Ca2SrPBi (P4/mmm)

This crystal was modelled from Ba2SrPBi (P4/mmm; itself a randomly generated crystal) by replacing Ba by Ca.

We optimised the atoms and lattice with plane-wave PBE in VASP, keeping the symmetry. We then ran r2SCAN (GPAW) on the result. For comparison we relaxed it with the machine-learned potential MACE-MPA-0 and LDA (GPAW).

Computing times, on virtual CPUs of a shared server
Method | k-points | One run
PBE (VASP) | 8×8×4 | not given
LDA (GPAW) | 8×8×4 | 1.9 min on 2 CPUs
r2SCAN (GPAW) | 8×8×4 | 7.3 min on 2 CPUs
HSEsol (VASP) | 4×4×2 | not given
MACE-MPA-0 | n/a | under 1 s on 1 CPU
One run is the wall time to compute the 5-atom cell from scratch, at fixed geometry with those k-points, plus any analysis of its bands, orbitals and charges, which differs between methods.

The density of states is a broadened average over interpolated bands, and can be 20% or more from the value at the Fermi level itself. The orbitals' densities at the program's own Fermi level add up to more than the PBE density of states. Two such values in three are over 10% too low, and some by half. Spin-orbit coupling is left out of the properties listed below, though the crystal holds Bi. The formation energy's elemental references include orthorhombic P.

The crystal is tetragonal (P4/mmm). Its primitive cell in extended XYZ format, in Å:
5
Lattice="4.3429 0 0 0 4.3429 0 0 0 8.6503" pbc="T T T"
P 0 0 4.325
Sr 2.171 2.171 4.325
Ca 0 0 1.579
Ca 0 0 7.072
Bi 2.171 2.171 0

Property | Method and value
Band gap (eV) | PBE gives 0.00, r2SCAN gives 0.34, LDA gives 0.11
Formation energy (eV/atom) | PBE gives −0.919, MACE-MPA-0 gives −0.905, LDA gives −0.978
Volume per atom (Å³) | PBE gives 32.63, MACE-MPA-0 gives 32.29, LDA gives 30.07
Bulk modulus (GPa) | MACE-MPA-0 gives 30
Density of states at E_F (states/eV per atom) | PBE gives 0.05
Shear modulus (GPa) | MACE-MPA-0 gives 8
Debye temperature from elasticity (K) | MACE-MPA-0 gives 144
Highest phonon at Γ (cm⁻¹) | MACE-MPA-0 gives 266

It has no band gap in PBE, and the states at the Fermi level are mainly Bi p and Ca d. Local-orbital LDA in the program SIESTA disagrees on the Debye temperature from elasticity, giving 249 K.

At 0 K, local-orbital LDA in the program SIESTA finds no imaginary vibration at the zone centre, though MACE-MPA-0 finds it unstable, with imaginary vibration at the zone centre (down to 27i cm⁻¹).